Relaxed crystal structures

CuCd2GaS4 (Cm), relaxed in r2SCAN:
{"group": "Cm", "cell": {"a": 14.671, "b": 3.923, "c": 6.804, "beta": 116.66}, "sites": [["Cu", "2a", 0, 0, 0], ["Cd", "2a", 0.2404, 0, 0.8885], ["Cd", "2a", 0.744, 0, 0.4193], ["Ga", "2a", 0.4957, 0, 0.4688], ["S", "2a", 0.045, 0, 0.6993], ["S", "2a", 0.3212, 0, 0.3088], ["S", "2a", 0.5526, 0, 0.2066], ["S", "2a", 0.8247, 0, 0.8229]]}

CuCdGaS3 (P-4), relaxed in r2SCAN:
{"group": "P-4", "cell": {"a": 5.465, "c": 16.607}, "sites": [["Cd", "1a", 0, 0, 0], ["Cd", "1c", 0.5, 0.5, 0], ["Cd", "2g", 0, 0.5, 0.4971], ["Ga", "2g", 0, 0.5, 0.1735], ["Cu", "2g", 0, 0.5, 0.826], ["Cu", "2e", 0, 0, 0.3251], ["Ga", "2f", 0.5, 0.5, 0.3273], ["S", "4h", 0.2471, 0.2505, 0.0978], ["S", "4h", 0.2505, 0.749, 0.2501], ["S", "4h", 0.2539, 0.2453, 0.4021]]}

CuGaS2 (I-42d), no spin, relaxed in r2SCAN:
{"group": "I-42d", "cell": {"a": 5.319, "c": 10.513}, "sites": [["Cu", "4a", 0, 0, 0], ["Ga", "4b", 0, 0, 0.5], ["S", "8d", 0.2501, 0.25, 0.125]]}
